Relaxed point defects in NaSrBa2CdAsS3 (R3m)

Each is one defect in a periodic cell, named by the atoms that it adds and removes. Nearby atoms may have rearranged, and its site needn't be the most stable one. Unless it was free, the lattice is the bulk crystal's, which may come from another functional.

One S vacancy (As7Ba14Cd7Na7S20Sr7), relaxed in r2SCAN:
62
Lattice="11.2223 3.8875 0 -13.4668 -15.5501 0 -13.4668 -5.1834 -14.7787" pbc="T T T"
Sr -24.568 -19.367 -13.067
Sr -18.078 -15.479 -13.067
Sr -15.722 -11.68 -13.129
Sr -11.222 -11.663 -13.122
Sr -13.467 -7.916 -13.066
Sr -8.987 -7.759 -13.129
Sr -6.715 -3.89 -13.129
S -22.421 -18.136 -11.452
S -15.712 -14.292 -11.528
S -13.471 -10.393 -11.453
S -8.998 -10.351 -11.452
S -11.256 -6.459 -11.528
S -6.734 -6.481 -11.47
S -4.456 -2.574 -11.529
Ba -6.724 -9.064 -9.557
Ba -8.974 -5.195 -9.561
Ba -4.5 -5.181 -9.561
Ba -2.247 -1.296 -9.581
Ba -20.197 -16.847 -9.547
Ba -13.47 -12.961 -9.55
Ba -11.225 -9.062 -9.547
S -13.467 -15.557 -7.75
S -17.951 -15.548 -7.739
S -11.223 -11.662 -7.738
S -8.977 -7.778 -7.737
S -4.486 -7.774 -7.738
S -6.737 -3.889 -7.74
S -2.25 -3.884 -7.742
Ba -15.684 -14.27 -5.801
Ba -11.249 -14.272 -5.801
Ba -8.977 -10.366 -5.831
Ba -6.734 -6.478 -5.819
Ba -2.244 -6.476 -5.824
Ba -4.487 -2.589 -5.824
Ba -0.004 -2.558 -5.8
As -13.467 -12.982 -3.778
As -8.984 -12.959 -3.78
As -6.73 -9.077 -3.779
As -4.489 -5.183 -3.77
As 0.003 -5.177 -3.779
As -2.224 -1.285 -3.775
As 2.224 -1.283 -3.777
Cd -11.245 -11.669 -3
Cd -6.718 -11.68 -2.996
Cd -4.468 -7.784 -2.99
Cd -2.247 -3.866 -2.988
Cd 2.251 -3.865 -2.998
Cd 4.471 -0.013 -2.989
Cd -13.468 -15.55 -2.562
Na -8.969 -12.949 -0.954
Na -6.746 -9.067 -0.953
Na 0.003 -5.197 -0.953
Na -2.244 -9.097 -0.926
Na -4.49 -5.184 -0.936
Na 2.219 -1.283 -0.924
Na 9.001 2.606 -0.923
S -6.727 -11.654 -0.003
S -4.498 -7.784 -0.01
S 0.003 -7.786 -0.002
S -2.233 -3.89 -0.01
S 2.233 -3.887 -0.003
S 4.484 0.012 -0.01
